Relaxed surfaces of Mg2CdZn2S5 (I-4m2)

Miller indices refer to the conventional cell with roughly a = 4.0 Å, c = 28.3 Å. A slab's termination, or an adsorbate's site, needn't be the most stable one. Unless it was free, the lattice is the bulk crystal's, which may come from another functional.

A (1 1 10) slab (6 Cd, 12 Mg, 30 S and 12 Zn atoms), relaxed in r2SCAN:
60
Lattice="5.5788 0 0 0 19.8061 0 0 0 24.603" pbc="T T F"
S 1.469 11.866 6.899
S 1.516 7.756 7.205
S 1.306 16.164 7.16
S 1.291 0.283 7.459
S 1.393 3.975 7.464
Mg 2.583 9.852 7.518
Cd 2.448 14.029 7.519
Mg 2.519 18.099 7.779
Zn 2.52 5.871 7.916
Zn 2.471 2.098 8.07
Cd 0.119 11.992 9.021
Mg 0.1 7.85 9.164
S 4.315 9.877 9.17
Mg 0.043 16.085 9.226
S 4.253 14.069 9.263
Zn 0.052 0.157 9.405
Zn 0.068 3.939 9.364
S 4.28 5.855 9.382
S 4.235 2.052 9.523
S 4.222 18.073 9.466
S 1.483 7.889 11.211
S 1.467 12.095 11.209
S 1.435 0.091 11.35
S 1.456 3.892 11.319
Cd 2.893 9.999 11.289
Mg 2.867 14.092 11.287
S 1.437 16.088 11.273
Zn 2.842 1.987 11.44
Mg 2.875 5.889 11.396
Zn 2.825 17.994 11.379
Zn 0.036 0.012 13.224
Mg 0.086 12.116 13.207
Zn 0.053 16.019 13.163
S 4.226 1.917 13.33
Mg 0.078 3.913 13.316
Cd 0.104 8.006 13.314
S 4.246 14.113 13.284
S 4.224 17.915 13.253
S 4.257 5.91 13.394
S 4.272 10.116 13.392
S 1.446 15.953 15.08
S 1.433 19.738 15.137
S 1.49 12.15 15.221
Zn 2.858 14.066 15.239
Zn 2.841 17.848 15.198
S 1.464 3.936 15.34
Mg 2.833 1.92 15.377
S 1.526 8.129 15.433
Mg 2.889 10.155 15.439
Cd 2.908 6.013 15.582
Zn 5.26 15.907 16.533
Zn 5.31 12.134 16.687
Mg 5.309 19.713 16.824
Cd 5.237 3.976 17.085
Mg 5.373 8.154 17.085
S 4.183 14.03 17.139
S 4.081 17.722 17.144
S 4.096 1.842 17.443
S 4.305 10.249 17.398
S 4.258 6.14 17.704

A (100) slab (6 Cd, 12 Mg, 30 S and 12 Zn atoms), relaxed in r2SCAN:
60
Lattice="3.9448 0 0 0 28.1253 0 0 0 24.2421" pbc="T T F"
S 1.972 1.697 6.957
S 1.972 12.466 6.968
S 1.972 23.534 7.024
S 1.972 18.51 7.143
S 1.972 7.091 7.224
Cd 0 0.368 7.512
Mg 0 11.299 7.518
Mg 0 17.33 7.617
Zn 0 22.571 7.622
Zn 0 6.097 7.771
Mg 1.972 25.048 8.922
Mg 1.972 2.96 9.018
Cd 1.972 13.938 8.993
S 0 26.492 8.993
Zn 1.972 19.672 9.134
Zn 1.972 8.306 9.204
S 0 9.611 9.243
S 0 15.524 9.206
S 0 4.384 9.274
S 0 20.965 9.255
S 1.972 1.463 10.989
S 1.972 23.694 11.012
S 1.972 12.458 11.121
S 1.972 18.359 11.129
Zn 0 22.38 11.124
Cd 0 27.993 11.083
Zn 0 5.69 11.248
S 1.972 7.005 11.184
Mg 0 11.032 11.243
Mg 0 16.906 11.245
Mg 1.972 2.843 12.997
Zn 1.972 19.753 12.994
Mg 1.972 25.094 12.999
S 0 4.296 13.114
Zn 1.972 8.317 13.118
S 0 21.068 13.058
S 0 26.521 13.121
S 0 9.632 13.23
Cd 1.972 13.93 13.159
S 0 15.526 13.253
S 1.972 1.462 15.037
S 1.972 6.903 14.987
S 1.972 18.446 14.968
Zn 0 22.369 15.038
S 1.972 23.674 14.999
Zn 0 5.609 15.108
S 1.972 12.43 15.249
Mg 0 17.023 15.224
Cd 0 28.001 15.249
Mg 0 10.986 15.32
Zn 1.972 20.159 16.471
Mg 1.972 3.267 16.625
Zn 1.972 8.508 16.62
Cd 1.972 14.43 16.73
Mg 1.972 25.361 16.724
S 0 21.154 17.019
S 0 4.447 17.099
S 0 9.471 17.218
S 0 15.76 17.285
S 0 26.529 17.274

A (001) slab (2 Cd, 4 Mg, 10 S and 4 Zn atoms), relaxed in r2SCAN with the first 6 atoms held:
20
Lattice="5.5788 0 0 0 5.5788 0 0 0 28.4427" pbc="T T F"
Mg 0 0 12.501
Mg 2.789 2.789 12.501
S 1.395 1.395 13.93
S 4.184 4.184 13.93
Cd 2.789 0 15.51
Cd 0 2.789 15.51
Zn 0 0 8.242
S 1.501 1.5 8.411
S 4.078 4.078 8.411
Zn 2.789 0 9.742
Zn 0 2.789 9.742
S 4.19 1.389 11.062
S 1.389 4.19 11.062
S 4.19 1.4 17.09
S 1.389 4.179 17.09
Mg 0 0 18.523
Mg 2.789 2.789 18.523
S 1.493 1.296 19.988
S 4.086 4.283 19.988
Zn 0 2.789 20.186

A (101) slab (3 Cd, 6 Mg, 15 S and 6 Zn atoms), relaxed in r2SCAN with the first 10 atoms held:
30
Lattice="3.9448 0 0 -1.9724 14.2003 0 0 0 25.4822" pbc="T T F"
Cd 1.972 13.652 11.097
S 1.972 1.017 11.316
Zn 0 5.139 11.894
S 1.972 6.415 12.073
Mg 0 10.398 12.632
S 1.972 11.813 12.83
Mg 1.972 2.159 13.468
S 0 3.581 13.667
Zn 1.972 7.418 14.206
S 0 8.701 14.386
S 1.972 1.798 7.237
Cd 0 0.448 7.581
S 1.972 7.05 8.125
Zn 0 5.984 8.522
S 1.972 12.403 8.681
Mg 0 11.138 9.086
Mg 1.972 2.709 9.516
S 0 4.091 9.781
Zn 1.972 7.911 10.302
S 0 9.239 10.447
S 1.972 0.412 15.154
Cd 1.972 12.98 15.24
Zn 0 4.553 15.888
S 1.972 5.816 15.883
Mg 0 9.916 16.698
S 1.972 11.255 16.925
Mg 1.972 1.919 17.034
S 0 3.05 17.62
Zn 1.972 7.273 17.689
S 0 8.108 18.366
